Relaxed structures: Fm-3m TaC(100) on Fm-3m Au(100)

8 cells of TaC(100) on 9 of Au(100), with [010] along [011]; the film is strained by −2.1% and −2.1% in the plane and +0.7% along its normal. The learned potential PET-MAD placed the film on the substrate, for up to three pairs of terminations. DFT then relaxed up to 6 Å on each side of the interface, with the rest of the substrate held and the rest of the film rigid, and the same atoms of each slab alone.

The interface (54 Au, 48 C and 48 Ta atoms), relaxed in r2SCAN+rVV10:
150
Lattice="8.722 0 0 0 8.722 0 0 0 38.4" pbc="T T F"
Au 1.456 1.448 7.155
Au 4.364 1.448 7.155
Au 7.271 1.448 7.155
Au 1.456 4.355 7.155
Au 4.364 4.355 7.155
Au 7.271 4.355 7.155
Au 1.456 7.262 7.155
Au 4.364 7.262 7.155
Au 7.271 7.262 7.155
Au 0.001 2.9 9.192
Au 2.908 2.9 9.192
Au 5.816 2.9 9.192
Au 0.001 5.807 9.192
Au 2.908 5.807 9.192
Au 5.816 5.807 9.192
Au 0.001 8.715 9.192
Au 2.908 8.715 9.192
Au 5.816 8.715 9.192
Au 1.46 1.457 11.259
Au 4.368 1.457 11.259
Au 7.275 1.457 11.259
Au 1.46 4.364 11.259
Au 4.368 4.364 11.259
Au 7.275 4.364 11.259
Au 1.46 7.271 11.259
Au 4.368 7.271 11.259
Au 7.275 7.271 11.259
Au 0.006 0.002 13.295
Au 2.917 0.002 13.295
Au 5.822 0.003 13.293
Au 0.006 2.912 13.295
Au 2.916 2.913 13.295
Au 5.822 2.91 13.293
Au 0.007 5.819 13.293
Au 2.915 5.819 13.293
Au 5.822 5.819 13.309
Au 1.461 1.455 15.268
Au 4.34 4.334 15.312
Au 7.304 4.335 15.312
Au 4.339 7.299 15.314
Au 7.305 7.299 15.314
Au 4.425 1.456 15.374
Au 7.219 1.456 15.375
Au 1.461 4.422 15.373
Au 1.461 7.216 15.376
Au 5.822 5.814 17.163
Au 0.031 0.028 17.315
Au 2.892 0.027 17.315
Au 0.031 2.888 17.309
Au 2.89 2.887 17.309
Au 5.822 2.961 17.507
Au 2.971 5.817 17.504
Au 8.674 5.817 17.503
Au 5.822 8.665 17.499
Ta 1.46 1.437 19.85
C 5.821 3.611 19.803
C 3.633 5.799 19.803
C 8.008 5.799 19.803
C 5.821 7.987 19.804
C 3.648 1.438 19.925
C 7.993 1.438 19.926
C 1.46 3.626 19.924
C 1.46 7.971 19.927
Ta 5.821 1.438 19.994
Ta 3.63 3.608 19.955
Ta 8.011 3.608 19.956
Ta 1.46 5.799 19.994
Ta 5.821 5.8 19.955
Ta 3.63 7.989 19.955
Ta 8.011 7.989 19.954
C 1.46 1.438 22.067
C 5.821 1.438 22.13
C 3.64 3.618 22.099
C 8.001 3.618 22.1
C 1.46 5.799 22.13
C 5.821 5.799 22.078
C 3.64 7.979 22.099
C 8.001 7.979 22.098
Ta 3.622 1.439 22.16
Ta 8.02 1.437 22.16
Ta 1.46 3.599 22.16
Ta 5.82 3.636 22.184
Ta 3.657 5.798 22.183
Ta 7.985 5.799 22.183
Ta 1.459 7.998 22.16
Ta 5.822 7.963 22.183
Ta 5.821 1.438 24.349
Ta 3.643 3.621 24.343
Ta 7.999 3.621 24.342
Ta 1.46 5.8 24.349
Ta 5.821 5.799 24.33
Ta 3.643 7.976 24.343
Ta 7.998 7.977 24.343
Ta 1.459 1.439 24.369
C 3.644 1.438 24.42
C 7.998 1.438 24.42
C 1.46 3.622 24.42
C 5.821 3.613 24.413
C 3.635 5.799 24.413
C 8.007 5.799 24.413
C 1.46 7.976 24.42
C 5.821 7.985 24.413
C 1.46 1.437 26.649
Ta 3.64 1.437 26.649
C 5.821 1.437 26.649
Ta 8.001 1.437 26.649
Ta 1.46 3.618 26.649
C 3.64 3.618 26.649
Ta 5.821 3.618 26.649
C 8.001 3.618 26.649
C 1.46 5.798 26.649
Ta 3.64 5.798 26.649
C 5.821 5.798 26.649
Ta 8.001 5.798 26.649
Ta 1.46 7.979 26.649
C 3.64 7.979 26.649
Ta 5.821 7.979 26.649
C 8.001 7.979 26.649
Ta 1.458 1.438 28.832
Ta 5.819 1.438 28.832
Ta 3.639 3.619 28.832
Ta 8 3.619 28.832
Ta 1.458 5.799 28.832
Ta 5.819 5.799 28.832
Ta 3.639 7.98 28.832
Ta 8 7.98 28.832
C 3.637 1.438 28.911
C 7.998 1.438 28.911
C 1.456 3.618 28.911
C 5.817 3.618 28.911
C 3.637 5.799 28.911
C 7.998 5.799 28.911
C 1.456 7.979 28.911
C 5.817 7.979 28.911
Ta 3.643 1.441 30.983
Ta 8.004 1.441 30.983
Ta 1.462 3.622 30.983
Ta 5.823 3.622 30.983
Ta 3.643 5.802 30.983
Ta 8.004 5.802 30.983
Ta 1.462 7.983 30.983
Ta 5.823 7.983 30.983
C 1.462 1.44 31.225
C 5.823 1.44 31.225
C 3.643 3.621 31.225
C 8.004 3.621 31.225
C 1.462 5.801 31.225
C 5.823 5.801 31.225
C 3.643 7.982 31.225
C 8.004 7.982 31.225

The strained slab of Fm-3m TaC(100) alone (48 C and 48 Ta atoms), relaxed in r2SCAN+rVV10:
96
Lattice="8.722 0 0 0 8.722 0 0 0 25.6" pbc="T T F"
C 3.641 1.43 7.088
C 8.002 1.43 7.088
C 1.461 3.611 7.088
C 5.822 3.611 7.088
C 3.641 5.791 7.088
C 8.002 5.791 7.088
C 1.46 7.972 7.088
C 5.822 7.972 7.088
Ta 1.46 1.43 7.299
Ta 5.822 1.43 7.299
Ta 3.641 3.611 7.299
Ta 8.002 3.611 7.299
Ta 1.46 5.791 7.299
Ta 5.822 5.791 7.299
Ta 3.641 7.972 7.299
Ta 8.002 7.972 7.299
C 1.46 1.43 9.38
C 5.821 1.43 9.379
C 3.64 3.61 9.379
C 8.001 3.611 9.379
C 1.46 5.791 9.379
C 5.821 5.791 9.379
C 3.64 7.971 9.379
C 8.001 7.972 9.379
Ta 3.641 1.43 9.462
Ta 8.001 1.431 9.462
Ta 1.46 3.611 9.462
Ta 5.821 3.61 9.462
Ta 3.64 5.791 9.462
Ta 8.002 5.791 9.462
Ta 1.46 7.971 9.461
Ta 5.821 7.972 9.462
Ta 1.464 1.433 11.615
Ta 5.825 1.433 11.615
Ta 3.641 3.613 11.614
Ta 8.002 3.613 11.614
Ta 1.464 5.795 11.615
Ta 5.825 5.794 11.615
Ta 3.642 7.974 11.615
Ta 8.003 7.974 11.615
C 3.644 1.432 11.693
C 8.006 1.432 11.693
C 1.46 3.614 11.693
C 5.821 3.614 11.693
C 3.644 5.793 11.693
C 8.005 5.793 11.693
C 1.461 7.975 11.693
C 5.822 7.975 11.693
C 1.461 1.43 13.921
Ta 3.641 1.43 13.921
C 5.822 1.43 13.921
Ta 8.002 1.43 13.921
Ta 1.461 3.611 13.921
C 3.641 3.611 13.921
Ta 5.822 3.611 13.921
C 8.002 3.611 13.921
C 1.461 5.792 13.921
Ta 3.641 5.792 13.921
C 5.822 5.792 13.921
Ta 8.002 5.792 13.921
Ta 1.461 7.972 13.921
C 3.641 7.972 13.921
Ta 5.822 7.972 13.921
C 8.002 7.972 13.921
Ta 1.459 1.431 16.104
Ta 5.82 1.431 16.104
Ta 3.64 3.612 16.104
Ta 8.001 3.612 16.104
Ta 1.459 5.793 16.104
Ta 5.82 5.793 16.104
Ta 3.64 7.973 16.104
Ta 8.001 7.973 16.104
C 3.638 1.431 16.183
C 7.999 1.431 16.183
C 1.457 3.612 16.183
C 5.819 3.612 16.183
C 3.638 5.792 16.183
C 7.999 5.792 16.183
C 1.457 7.973 16.183
C 5.819 7.973 16.183
Ta 3.644 1.435 18.255
Ta 8.005 1.435 18.255
Ta 1.463 3.615 18.255
Ta 5.824 3.615 18.255
Ta 3.644 5.796 18.255
Ta 8.005 5.796 18.255
Ta 1.463 7.976 18.255
Ta 5.824 7.976 18.255
C 1.463 1.433 18.497
C 5.824 1.433 18.497
C 3.644 3.614 18.497
C 8.005 3.614 18.497
C 1.463 5.795 18.497
C 5.824 5.795 18.497
C 3.644 7.975 18.497
C 8.005 7.975 18.497
